Relaxed structures: P4/nmm ZrS(001) on Fm-3m MgO(100)

5 cells of ZrS(001) on 8 of MgO(100), with [2-10] along [001]; the film is strained by +4.2% and +4.2% in the plane and −4.6% along its normal. The learned potential PET-MAD placed the film on the substrate, for up to three pairs of terminations. DFT then relaxed up to 6 Å on each side of the interface, with the rest of the substrate held and the rest of the film rigid, and the same atoms of each slab alone.

The interface (72 Mg, 72 O, 30 S and 30 Zr atoms), relaxed in r2SCAN+rVV10:
204
Lattice="5.9181 5.9181 0 -5.9181 5.9181 0 0 0 48" pbc="T T F"
O 1.477 1.479 7.19
Mg -0.003 2.959 7.206
Mg 2.956 2.959 7.206
O -1.482 4.438 7.19
O 1.477 4.438 7.19
O 4.436 4.438 7.19
Mg -2.962 5.918 7.206
Mg -0.003 5.918 7.206
Mg 2.956 5.918 7.206
Mg 5.915 5.918 7.206
O -1.482 7.397 7.19
O 1.477 7.398 7.19
O 4.436 7.397 7.19
Mg -0.003 8.877 7.206
Mg 2.956 8.877 7.206
O 1.477 10.357 7.19
Mg 1.477 1.479 9.294
O -0.003 2.958 9.313
O 2.956 2.959 9.313
Mg -1.482 4.439 9.294
Mg 1.477 4.439 9.294
Mg 4.436 4.439 9.294
O -2.962 5.918 9.313
O -0.003 5.918 9.313
O 2.956 5.918 9.313
O 5.915 5.918 9.313
Mg -1.482 7.397 9.294
Mg 1.477 7.397 9.294
Mg 4.436 7.397 9.294
O -0.003 8.877 9.313
O 2.956 8.877 9.313
Mg 1.477 10.357 9.294
O 1.478 1.479 11.406
Mg -0.002 2.959 11.389
Mg 2.957 2.959 11.389
O -1.481 4.438 11.406
O 1.478 4.438 11.406
O 4.437 4.438 11.406
Mg -2.961 5.918 11.389
Mg -0.002 5.918 11.389
Mg 2.957 5.918 11.389
Mg 5.916 5.918 11.389
O -1.481 7.397 11.406
O 1.478 7.397 11.406
O 4.437 7.397 11.406
Mg -0.002 8.877 11.389
Mg 2.957 8.877 11.389
O 1.478 10.356 11.406
O 0 0 13.489
Mg -1.48 1.48 13.489
Mg 1.48 1.48 13.489
O -2.959 2.959 13.489
O 0 2.959 13.489
O 2.959 2.959 13.489
Mg -4.439 4.439 13.489
Mg -1.48 4.439 13.489
Mg 1.479 4.439 13.489
Mg 4.439 4.439 13.489
O -2.959 5.918 13.489
O 0 5.918 13.489
O 2.959 5.918 13.489
Mg -1.48 7.398 13.489
Mg 1.479 7.398 13.489
O 0 8.877 13.489
Mg 0 0 15.581
O -1.48 1.48 15.581
O 1.48 1.48 15.581
Mg -2.959 2.959 15.581
Mg 0 2.959 15.581
Mg 2.959 2.959 15.581
O -4.439 4.439 15.581
O -1.48 4.439 15.581
O 1.479 4.439 15.581
O 4.439 4.439 15.581
Mg -2.959 5.918 15.581
Mg 0 5.918 15.581
Mg 2.959 5.918 15.581
O -1.48 7.398 15.581
O 1.479 7.398 15.581
Mg 0 8.877 15.581
O 0 0 17.674
Mg -1.48 1.48 17.674
Mg 1.48 1.48 17.674
O -2.959 2.959 17.674
O 0 2.959 17.674
O 2.959 2.959 17.674
Mg -4.439 4.439 17.674
Mg -1.48 4.439 17.674
Mg 1.479 4.439 17.674
Mg 4.439 4.439 17.674
O -2.959 5.918 17.674
O 0 5.918 17.674
O 2.959 5.918 17.674
Mg -1.48 7.398 17.674
Mg 1.479 7.398 17.674
O 0 8.877 17.674
Mg 0.003 0.002 19.78
O -1.475 1.481 19.777
Mg -2.961 2.961 19.774
Mg 0.002 2.954 19.775
O -4.442 4.442 19.779
O -1.484 4.435 19.775
O 1.482 4.435 19.767
O 4.443 4.441 19.777
Mg -2.963 5.915 19.779
Mg -0.004 5.916 19.767
Mg 2.964 5.921 19.77
O -4.437 7.392 19.78
O -1.484 7.396 19.775
O 1.478 7.402 19.768
Mg -2.957 8.874 19.775
Mg -0.003 8.882 19.775
O -0.008 5.911 21.834
O 2.97 5.927 21.846
Mg -1.471 1.484 21.887
O 0.011 2.944 21.873
O -2.971 2.97 21.877
Mg -1.487 4.429 21.878
Mg 1.487 4.432 21.851
Mg 4.444 4.448 21.887
O -5.904 5.921 21.918
O -2.976 5.906 21.907
Mg -4.431 7.389 21.9
Mg -1.486 7.391 21.878
Mg 1.473 7.405 21.855
O -2.954 8.867 21.872
O -0.005 8.893 21.879
Mg 1.47 10.361 21.893
O 1.493 4.453 23.91
Mg 0.012 5.9 23.883
Mg 2.937 5.939 23.91
O 1.458 7.386 23.919
O -1.488 1.504 23.999
Mg 0.022 2.977 23.968
Mg 2.974 2.977 23.965
O -1.464 4.417 23.974
O 4.413 4.461 24.006
Mg -2.933 5.902 24.044
O -1.464 7.373 23.969
Mg -0.022 8.853 23.979
Mg 2.945 8.86 23.973
Mg 5.899 5.93 24.069
O -4.403 7.413 24.105
O 1.452 10.328 24.144
S -0.204 0.487 26.892
S 0.957 4.053 26.899
S -2.537 5.27 26.876
S 2.193 7.556 26.919
S -1.372 8.772 26.893
Zr 1.074 10.031 27.421
Zr -1.377 2.933 27.488
Zr 3.433 5.217 27.51
Zr -0.171 6.483 27.518
Zr -3.763 7.647 27.452
Zr 0.777 3.676 29.534
Zr -2.765 4.876 29.523
Zr 5.524 6.023 29.54
Zr -1.585 8.426 29.536
Zr 1.979 7.224 29.555
S -1.564 2.516 30.023
S 3.16 4.88 30.041
S -0.386 6.075 30.038
S -3.93 7.263 30.014
S 0.812 9.621 30.003
S -0.263 0.373 32.312
S 0.921 3.924 32.312
S -2.63 5.107 32.312
S 2.104 7.475 32.312
S -1.447 8.658 32.312
Zr -1.448 2.743 32.711
Zr 3.287 5.11 32.711
Zr -0.264 6.294 32.711
Zr -3.815 7.477 32.711
Zr 0.92 9.845 32.711
Zr -0.264 0.371 34.916
Zr 0.919 3.922 34.916
Zr -2.631 5.106 34.916
Zr 2.103 7.473 34.916
Zr -1.448 8.656 34.916
S -1.447 2.735 35.313
S 3.288 5.102 35.313
S -0.263 6.285 35.313
S -3.814 7.469 35.313
S 0.92 9.836 35.313
S -0.257 0.369 37.607
S 0.927 3.92 37.607
S -2.624 5.103 37.607
S 2.111 7.471 37.607
S -1.44 8.654 37.607
Zr -1.442 2.736 38.142
Zr 3.293 5.103 38.142
Zr -0.258 6.287 38.142
Zr -3.809 7.47 38.142
Zr 0.926 9.837 38.142
Zr -0.268 0.346 40.149
Zr 0.915 3.897 40.149
Zr -2.636 5.081 40.149
Zr 2.099 7.448 40.149
Zr -1.452 8.632 40.149
S -1.448 2.712 40.788
S 3.286 5.079 40.788
S -0.265 6.263 40.788
S -3.816 7.447 40.788
S 0.919 9.814 40.788

The strained slab of P4/nmm ZrS(001) alone (30 S and 30 Zr atoms), relaxed in r2SCAN+rVV10:
60
Lattice="5.9181 5.9181 0 -5.9181 5.9181 0 0 0 28" pbc="T T F"
S -0.213 0.442 7.025
S 0.97 3.994 7.023
S -2.58 5.178 7.026
S 2.155 7.545 7.022
S -1.396 8.729 7.022
Zr -1.359 2.864 7.68
Zr 3.374 5.23 7.681
Zr -0.175 6.417 7.68
Zr -3.727 7.6 7.68
Zr 1.008 9.965 7.681
Zr 0.778 3.659 9.702
Zr -2.774 4.84 9.704
Zr 5.512 6.024 9.703
Zr 1.962 7.209 9.701
Zr -1.591 8.394 9.702
S -1.575 2.495 10.216
S 3.159 4.863 10.216
S -0.392 6.047 10.215
S -3.943 7.229 10.215
S 0.791 9.597 10.217
S -0.284 0.332 12.5
S 0.899 3.883 12.5
S -2.652 5.067 12.5
S 2.083 7.434 12.5
S -1.468 8.618 12.5
Zr -1.469 2.702 12.899
Zr 3.265 5.069 12.899
Zr -0.286 6.253 12.899
Zr -3.836 7.437 12.899
Zr 0.898 9.804 12.899
Zr -0.286 0.33 15.104
Zr 0.898 3.881 15.104
Zr -2.653 5.065 15.104
Zr 2.082 7.432 15.104
Zr -1.469 8.616 15.104
S -1.468 2.694 15.501
S 3.266 5.061 15.501
S -0.285 6.245 15.501
S -3.836 7.428 15.501
S 0.899 9.796 15.501
S -0.278 0.328 17.795
S 0.905 3.879 17.795
S -2.645 5.063 17.795
S 2.089 7.43 17.795
S -1.462 8.614 17.795
Zr -1.463 2.695 18.33
Zr 3.271 5.062 18.33
Zr -0.279 6.246 18.33
Zr -3.83 7.43 18.33
Zr 0.904 9.797 18.33
Zr -0.29 0.306 20.338
Zr 0.894 3.857 20.338
Zr -2.657 5.04 20.338
Zr 2.078 7.408 20.338
Zr -1.473 8.591 20.338
S -1.47 2.671 20.976
S 3.265 5.039 20.976
S -0.286 6.222 20.976
S -3.837 7.406 20.976
S 0.897 9.773 20.976
